Relaxed surfaces of SrHf2H6 (P4/nmm)

Miller indices refer to the conventional cell with roughly a = 3.5 Å, c = 14.4 Å. A slab's termination, or an adsorbate's site, needn't be the most stable one. Unless it was free, the lattice is the bulk crystal's, which may come from another functional.

A (001) slab (12 H, 4 Hf and 2 Sr atoms), relaxed in r2SCAN:
18
Lattice="3.46 0 0 0 3.46 0 0 0 29.1352" pbc="T T F"
H 2.595 2.595 7.807
Sr 0.865 0.865 8.549
H 2.595 0.865 10.182
H 0.865 2.595 10.182
Hf 2.595 2.595 11.328
H 2.595 0.865 12.403
H 0.865 2.595 12.403
Hf 0.865 0.865 13.497
H 2.595 0.865 14.568
H 0.865 2.595 14.568
Hf 2.595 2.595 15.638
H 2.595 0.865 16.732
H 0.865 2.595 16.732
Hf 0.865 0.865 17.807
H 2.595 0.865 18.953
H 0.865 2.595 18.953
Sr 2.595 2.595 20.586
H 0.865 0.865 21.329
